Relaxed structures: Fm-3m KBr(100) on P-4m2 HgCdTe2(001) [zincblende (100)]

2 cells of KBr(100) on 2 of HgCdTe2(001), with [010] along [110]; the film is strained by −0.4% and −0.4% in the plane and +0.3% along its normal. The learned potential PET-MAD placed the film on the substrate, for up to three pairs of terminations. DFT then relaxed up to 6 Å on each side of the interface, with the rest of the substrate held and the rest of the film rigid, and the same atoms of each slab alone.

The interface (12 Br, 8 Cd, 8 Hg, 12 K and 16 Te atoms), relaxed in r2SCAN+rVV10:
56
Lattice="4.6089 4.6089 0 -4.6089 4.6089 0 0 0 57.6" pbc="T T F"
Hg 0.001 0.001 7.295
Te -0.002 2.632 7.413
Te 0.002 6.585 7.403
Cd -2.3 6.905 9.104
Cd 2.303 6.905 9.107
Te -2.317 4.601 10.738
Te 2.315 4.601 10.739
Hg 0 0 12.386
Hg 0 4.609 12.386
Te 0 2.304 14.031
Te 0 6.913 14.031
Cd -2.305 2.304 15.663
Cd 2.305 2.304 15.663
Te -2.304 4.609 17.295
Te 2.304 4.609 17.295
Hg 0 0 18.941
Hg 0 4.609 18.941
Te 0 2.304 20.587
Te 0 6.913 20.587
Cd -2.305 2.304 22.218
Cd 2.305 2.304 22.218
Te -2.304 4.609 23.85
Te 2.304 4.609 23.85
Hg 0 0 25.496
Hg 0 4.609 25.496
Te -0.011 2.317 27.132
Te -0.009 6.897 27.131
Cd -2.314 6.903 28.778
Cd 2.292 6.898 28.78
Te -2.646 4.599 30.437
Te 2.615 4.598 30.445
Hg -0.017 4.588 30.775
Br -0.045 2.472 33.787
Br -0.042 6.844 33.812
K -2.451 4.661 33.964
K 2.362 4.657 33.971
K -0.049 2.378 37.139
K -0.045 6.917 37.147
Br -2.385 4.649 37.177
Br 2.29 4.646 37.18
Br -0.053 2.338 40.437
K -2.358 4.643 40.437
K 2.251 4.643 40.437
Br -0.053 6.947 40.437
K -0.053 2.338 43.72
Br -2.358 4.643 43.72
Br 2.251 4.643 43.72
K -0.053 6.947 43.72
Br -0.058 2.337 46.998
K -2.346 4.651 47.008
K 2.263 4.651 47.008
Br -0.058 6.946 46.998
K -0.052 2.338 50.271
Br -2.358 4.641 50.286
Br 2.251 4.641 50.286
K -0.052 6.947 50.271

The strained slab of Fm-3m KBr(100) alone (12 Br and 12 K atoms), relaxed in r2SCAN+rVV10:
24
Lattice="4.6089 4.6089 0 -4.6089 4.6089 0 0 0 30.24" pbc="T T F"
Br -0.077 2.347 6.918
K -2.38 4.649 6.947
K 2.233 4.642 6.936
Br -0.07 6.952 6.912
K -0.053 2.336 10.193
Br -2.355 4.637 10.213
Br 2.255 4.639 10.205
K -0.049 6.94 10.19
Br -0.057 2.334 13.479
K -2.361 4.638 13.479
K 2.248 4.638 13.479
Br -0.057 6.943 13.479
K -0.057 2.334 16.763
Br -2.361 4.638 16.763
Br 2.248 4.638 16.763
K -0.057 6.943 16.763
Br -0.061 2.333 20.041
Br -0.061 6.942 20.041
K -2.35 4.646 20.051
K 2.259 4.646 20.051
K -0.056 2.333 23.314
Br -2.361 4.636 23.328
Br 2.248 4.636 23.328
K -0.056 6.942 23.314
